Relaxed structures from a DFT study of CH3CHCH2 adsorbed on Si-terminated tetragonal MoSi2(112)

They can include metastable forms and reference structures, such as a clean host or a free molecule. Learned potentials proposed many of the starting structures, and made any amorphous part.

A slab (C3H6Mo24Si60), relaxed in rev-vdW-DF2 with the first 48 atoms held:
93
Lattice="12.8556 0 0 -3.222 9.6417 0 0 0 25" pbc="T T F"
Si 3.178 3.18 6
Si 9.606 3.18 6
Si -0.039 6.394 6
Si 6.389 6.394 6
Si 3.172 9.608 6
Si 9.6 9.608 6
Si 5.609 2.397 6.673
Si 12.036 2.397 6.673
Si 2.392 5.611 6.673
Si 8.82 5.611 6.673
Si -0.825 8.825 6.673
Si 5.603 8.825 6.673
Mo 1.581 1.583 7.321
Mo 8.009 1.583 7.321
Mo 4.793 4.797 7.321
Mo 11.22 4.797 7.321
Mo 1.576 8.011 7.321
Mo 8.004 8.011 7.321
Si 3.982 0.769 7.968
Si 10.41 0.769 7.968
Si 0.765 3.983 7.968
Si 7.193 3.983 7.968
Si 3.977 7.197 7.968
Si 10.404 7.197 7.968
Si 3.196 3.199 8.641
Si 9.624 3.199 8.641
Si -0.02 6.413 8.641
Si 6.407 6.413 8.641
Si 3.191 9.627 8.641
Si 9.619 9.627 8.641
Mo 5.597 2.385 9.289
Mo 12.024 2.385 9.289
Mo 2.38 5.599 9.289
Mo 8.808 5.599 9.289
Mo -0.836 8.813 9.289
Mo 5.591 8.813 9.289
Si 1.57 1.571 9.937
Si 7.997 1.571 9.937
Si 4.781 4.785 9.937
Si 11.209 4.785 9.937
Si 1.564 7.999 9.937
Si 7.992 7.999 9.937
Si 4 0.787 10.609
Si 10.428 0.787 10.609
Si 0.784 4.001 10.609
Si 7.212 4.001 10.609
Si 3.995 7.215 10.609
Si 10.423 7.215 10.609
Mo -0.013 6.419 11.235
Mo 3.19 3.188 11.269
Mo 9.646 3.198 11.309
Mo 6.393 6.415 11.26
Mo 3.187 9.618 11.252
Mo 9.601 9.61 11.263
Si 8.753 5.667 11.841
Si 5.596 8.83 11.849
Si -0.766 2.325 11.86
Si 5.593 2.4 11.876
Si 2.387 5.618 11.852
Si -0.816 8.828 11.856
Si -1.53 4.892 12.492
Si 7.996 1.563 12.556
Si 4.8 4.77 12.733
Si 1.542 1.582 12.827
Si 1.567 8.001 12.791
Si 8.033 7.978 12.76
Mo 7.229 3.974 13.115
Mo 4.017 0.797 13.171
Mo 10.393 0.805 13.203
Mo 0.774 4.029 13.163
Mo -2.402 7.208 13.155
Mo 4.017 7.222 13.17
Si 3.194 9.566 13.825
Si 3.212 3.129 13.879
Si 6.445 6.236 13.899
Si -0.009 6.424 13.859
Si 9.531 9.627 13.904
Si 11.369 3.017 14.095
Si 9.428 4.948 14.059
Si 2.552 5.522 14.308
Si 5.934 8.557 14.282
Si -0.886 8.963 14.313
Si 5.895 2.25 14.487
Si 8.838 2.502 14.592
C 8.046 2.121 16.32
C 6.5 2.28 16.34
H 8.345 1.094 16.582
H 6.454 4.449 16.557
H 6.055 1.398 16.833
H 8.514 2.795 17.06
H 4.952 3.647 17.069
C 6.049 3.554 17.056
H 6.405 3.558 18.1

A slab (C3H6Mo24Si60), relaxed in rev-vdW-DF2 with the first 48 atoms held:
93
Lattice="12.8556 0 0 -3.222 9.6417 0 0 0 25" pbc="T T F"
Si 3.178 3.18 6
Si 9.606 3.18 6
Si -0.039 6.394 6
Si 6.389 6.394 6
Si 3.172 9.608 6
Si 9.6 9.608 6
Si 5.609 2.397 6.673
Si 12.036 2.397 6.673
Si 2.392 5.611 6.673
Si 8.82 5.611 6.673
Si -0.825 8.825 6.673
Si 5.603 8.825 6.673
Mo 1.581 1.583 7.321
Mo 8.009 1.583 7.321
Mo 4.793 4.797 7.321
Mo 11.22 4.797 7.321
Mo 1.576 8.011 7.321
Mo 8.004 8.011 7.321
Si 3.982 0.769 7.968
Si 10.41 0.769 7.968
Si 0.765 3.983 7.968
Si 7.193 3.983 7.968
Si 3.977 7.197 7.968
Si 10.404 7.197 7.968
Si 3.196 3.199 8.641
Si 9.624 3.199 8.641
Si -0.02 6.413 8.641
Si 6.407 6.413 8.641
Si 3.191 9.627 8.641
Si 9.619 9.627 8.641
Mo 5.597 2.385 9.289
Mo 12.024 2.385 9.289
Mo 2.38 5.599 9.289
Mo 8.808 5.599 9.289
Mo -0.836 8.813 9.289
Mo 5.591 8.813 9.289
Si 1.57 1.571 9.937
Si 7.997 1.571 9.937
Si 4.781 4.785 9.937
Si 11.209 4.785 9.937
Si 1.564 7.999 9.937
Si 7.992 7.999 9.937
Si 4 0.787 10.609
Si 10.428 0.787 10.609
Si 0.784 4.001 10.609
Si 7.212 4.001 10.609
Si 3.995 7.215 10.609
Si 10.423 7.215 10.609
Mo 3.209 3.208 11.328
Mo 9.619 3.183 11.26
Mo -0.036 6.404 11.258
Mo 6.398 6.409 11.26
Mo 3.191 9.613 11.27
Mo 9.603 9.62 11.262
Si 8.823 5.612 11.845
Si 5.6 8.828 11.848
Si 5.597 2.405 11.892
Si 12.042 2.391 11.855
Si 2.409 5.598 11.851
Si -0.832 8.823 11.854
Si 1.562 1.58 12.728
Si 8.016 1.576 12.715
Si 4.822 4.817 12.658
Si 11.214 4.788 12.715
Si 1.544 8.015 12.702
Si 8 8.005 12.716
Mo 4.012 0.787 13.14
Mo 7.241 4.011 13.148
Mo 10.443 0.809 13.179
Mo 0.814 4.025 13.174
Mo 4.014 7.239 13.169
Mo 10.434 7.237 13.179
Si 12.801 0.002 13.864
Si 9.596 3.196 13.857
Si -0.113 6.44 13.852
Si 6.386 6.357 13.855
Si 3.178 9.572 13.854
Si 3.115 3.073 13.982
Si -0.857 2.566 14.343
Si 8.835 5.665 14.319
Si 2.198 5.921 14.287
Si 5.763 8.761 14.328
Si -0.892 9.041 14.342
Si 5.885 2.224 14.425
C 3.895 3.511 15.735
H 4.164 4.579 15.762
C 5.098 2.637 16.129
H 3.04 3.369 16.424
H 4.732 1.672 16.52
H 6.446 4.239 16.726
C 6.022 3.309 17.141
H 6.862 2.653 17.419
H 5.477 3.571 18.063

A slab (C3H6Mo24Si60), relaxed in rev-vdW-DF2 with the first 48 atoms held:
93
Lattice="12.8556 0 0 -3.222 9.6417 0 0 0 25" pbc="T T F"
Si 3.178 3.18 6
Si 9.606 3.18 6
Si -0.039 6.394 6
Si 6.389 6.394 6
Si 3.172 9.608 6
Si 9.6 9.608 6
Si 5.609 2.397 6.673
Si 12.036 2.397 6.673
Si 2.392 5.611 6.673
Si 8.82 5.611 6.673
Si -0.825 8.825 6.673
Si 5.603 8.825 6.673
Mo 1.581 1.583 7.321
Mo 8.009 1.583 7.321
Mo 4.793 4.797 7.321
Mo 11.22 4.797 7.321
Mo 1.576 8.011 7.321
Mo 8.004 8.011 7.321
Si 3.982 0.769 7.968
Si 10.41 0.769 7.968
Si 0.765 3.983 7.968
Si 7.193 3.983 7.968
Si 3.977 7.197 7.968
Si 10.404 7.197 7.968
Si 3.196 3.199 8.641
Si 9.624 3.199 8.641
Si -0.02 6.413 8.641
Si 6.407 6.413 8.641
Si 3.191 9.627 8.641
Si 9.619 9.627 8.641
Mo 5.597 2.385 9.289
Mo 12.024 2.385 9.289
Mo 2.38 5.599 9.289
Mo 8.808 5.599 9.289
Mo -0.836 8.813 9.289
Mo 5.591 8.813 9.289
Si 1.57 1.571 9.937
Si 7.997 1.571 9.937
Si 4.781 4.785 9.937
Si 11.209 4.785 9.937
Si 1.564 7.999 9.937
Si 7.992 7.999 9.937
Si 4 0.787 10.609
Si 10.428 0.787 10.609
Si 0.784 4.001 10.609
Si 7.212 4.001 10.609
Si 3.995 7.215 10.609
Si 10.423 7.215 10.609
Mo 3.181 3.19 11.257
Mo 9.615 3.195 11.261
Mo -0.036 6.407 11.262
Mo 6.409 6.4 11.27
Mo 3.202 9.635 11.325
Mo 9.614 9.611 11.259
Si 5.625 2.385 11.848
Si 12.041 2.399 11.844
Si 8.817 5.614 11.848
Si 2.384 5.611 11.854
Si -0.819 8.818 11.854
Si 5.592 8.833 11.889
Si 1.575 1.576 12.716
Si 8.034 1.595 12.677
Si 4.762 4.801 12.704
Si 11.218 4.793 12.716
Si 1.561 8.011 12.734
Si 8.011 8.005 12.714
Mo 10.457 0.797 13.149
Mo 4.009 7.215 13.139
Mo 4.03 0.812 13.169
Mo 0.797 4.024 13.18
Mo 7.231 4.024 13.17
Mo -2.418 7.237 13.178
Si 9.606 3.148 13.855
Si 3.11 3.225 13.851
Si -0.056 6.432 13.863
Si 6.396 6.364 13.854
Si 9.591 9.624 13.855
Si 3.118 9.505 13.988
Si -0.807 2.456 14.317
Si 5.427 2.693 14.284
Si 8.972 5.554 14.328
Si 2.334 5.818 14.342
Si -0.863 8.994 14.342
Si 5.877 8.659 14.428
C 7.041 0.225 15.821
H 7.28 1.301 15.858
C 5.086 9.044 16.122
H 5.022 0.541 16.628
H 4.817 8.086 16.598
H 2.364 8.495 16.702
C 2.682 9.547 16.797
H 5.77 9.59 16.791
H 6.249 0.057 17.834

A slab (C3H6Mo24Si60), relaxed in rev-vdW-DF2 with the first 48 atoms held:
93
Lattice="12.8556 0 0 -3.222 9.6417 0 0 0 25" pbc="T T F"
Si 3.178 3.18 6
Si 9.606 3.18 6
Si -0.039 6.394 6
Si 6.389 6.394 6
Si 3.172 9.608 6
Si 9.6 9.608 6
Si 5.609 2.397 6.673
Si 12.036 2.397 6.673
Si 2.392 5.611 6.673
Si 8.82 5.611 6.673
Si -0.825 8.825 6.673
Si 5.603 8.825 6.673
Mo 1.581 1.583 7.321
Mo 8.009 1.583 7.321
Mo 4.793 4.797 7.321
Mo 11.22 4.797 7.321
Mo 1.576 8.011 7.321
Mo 8.004 8.011 7.321
Si 3.982 0.769 7.968
Si 10.41 0.769 7.968
Si 0.765 3.983 7.968
Si 7.193 3.983 7.968
Si 3.977 7.197 7.968
Si 10.404 7.197 7.968
Si 3.196 3.199 8.641
Si 9.624 3.199 8.641
Si -0.02 6.413 8.641
Si 6.407 6.413 8.641
Si 3.191 9.627 8.641
Si 9.619 9.627 8.641
Mo 5.597 2.385 9.289
Mo 12.024 2.385 9.289
Mo 2.38 5.599 9.289
Mo 8.808 5.599 9.289
Mo -0.836 8.813 9.289
Mo 5.591 8.813 9.289
Si 1.57 1.571 9.937
Si 7.997 1.571 9.937
Si 4.781 4.785 9.937
Si 11.209 4.785 9.937
Si 1.564 7.999 9.937
Si 7.992 7.999 9.937
Si 4 0.787 10.609
Si 10.428 0.787 10.609
Si 0.784 4.001 10.609
Si 7.212 4.001 10.609
Si 3.995 7.215 10.609
Si 10.423 7.215 10.609
Mo 6.416 6.42 11.235
Mo 3.219 3.198 11.311
Mo 9.618 3.187 11.269
Mo -0.034 6.415 11.264
Mo 3.172 9.609 11.264
Mo 9.616 9.619 11.254
Si 2.326 5.666 11.843
Si -0.835 8.832 11.844
Si 5.663 2.324 11.86
Si 12.02 2.4 11.874
Si 8.815 5.617 11.853
Si 5.612 8.827 11.856
Si 1.568 1.562 12.546
Si 4.9 4.894 12.489
Si 11.226 4.768 12.73
Si 7.97 1.581 12.828
Si 1.611 7.975 12.753
Si 7.994 8.001 12.791
Mo 0.801 3.969 13.117
Mo 3.964 0.804 13.203
Mo 10.445 0.797 13.172
Mo 7.202 4.028 13.162
Mo -2.412 7.221 13.169
Mo 4.027 7.207 13.155
Si 9.62 9.562 13.83
Si 9.64 3.13 13.879
Si 0.011 6.223 13.909
Si 6.419 6.424 13.86
Si 3.101 9.625 13.908
Si 4.934 3.022 14.092
Si 3.005 4.935 14.054
Si 8.977 5.525 14.308
Si -0.474 8.542 14.263
Si 5.537 8.968 14.312
Si -0.539 2.253 14.491
Si 2.396 2.479 14.593
C 0.069 2.276 16.324
C 1.629 2.258 16.377
H 1.827 0.109 16.684
H -0.332 3.185 16.8
H -0.338 1.405 16.862
H 1.973 3.182 16.878
H 3.273 1.031 17.149
C 2.173 1.052 17.142
H 1.821 1.06 18.187
